Relaxed crystal structures

Ho2MgSe4 (Fd-3m), relaxed in r2SCAN+rVV10:
{"group": "Fd-3m", "origin": 2, "cell": {"a": 11.523}, "sites": [["Ho", "16c", 0, 0, 0], ["Mg", "8b", 0.375, 0.375, 0.375], ["Se", "32e", 0.2455, 0.2455, 0.2455]]}

SrAl2Se4 (Cccm), relaxed in r2SCAN+rVV10:
{"group": "Cccm", "cell": {"a": 6.571, "b": 10.428, "c": 10.836}, "sites": [["Sr", "4a", 0, 0, 0.25], ["Al", "8l", 0.3952, 0.1349, 0], ["Se", "8k", 0.25, 0.25, 0.1699], ["Se", "8l", 0.7476, 0.078, 0]]}

Sr2SiSe4 (Pnma), relaxed in r2SCAN+rVV10:
{"group": "Pnma", "cell": {"a": 14.38, "b": 9.124, "c": 6.688}, "sites": [["Sr", "4a", 0, 0, 0], ["Sr", "4c", 0.2229, 0.25, 0.537], ["Si", "4c", 0.4043, 0.25, 0.1002], ["Se", "4c", 0.4117, 0.25, 0.7623], ["Se", "4c", 0.5522, 0.25, 0.2257], ["Se", "8d", 0.3267, 0.053, 0.2289]]}

Ba2SiSe4 (Pnma), relaxed in r2SCAN+rVV10:
{"group": "Pnma", "cell": {"a": 9.278, "b": 7.061, "c": 12.62}, "sites": [["Ba", "4c", 0.6262, 0.25, 0.4149], ["Ba", "4c", 0.9793, 0.25, 0.666], ["Si", "4c", 0.231, 0.25, 0.4244], ["Se", "4c", 0.9896, 0.25, 0.4006], ["Se", "4c", 0.311, 0.25, 0.5939], ["Se", "8d", 0.3272, 0.9882, 0.3526]]}
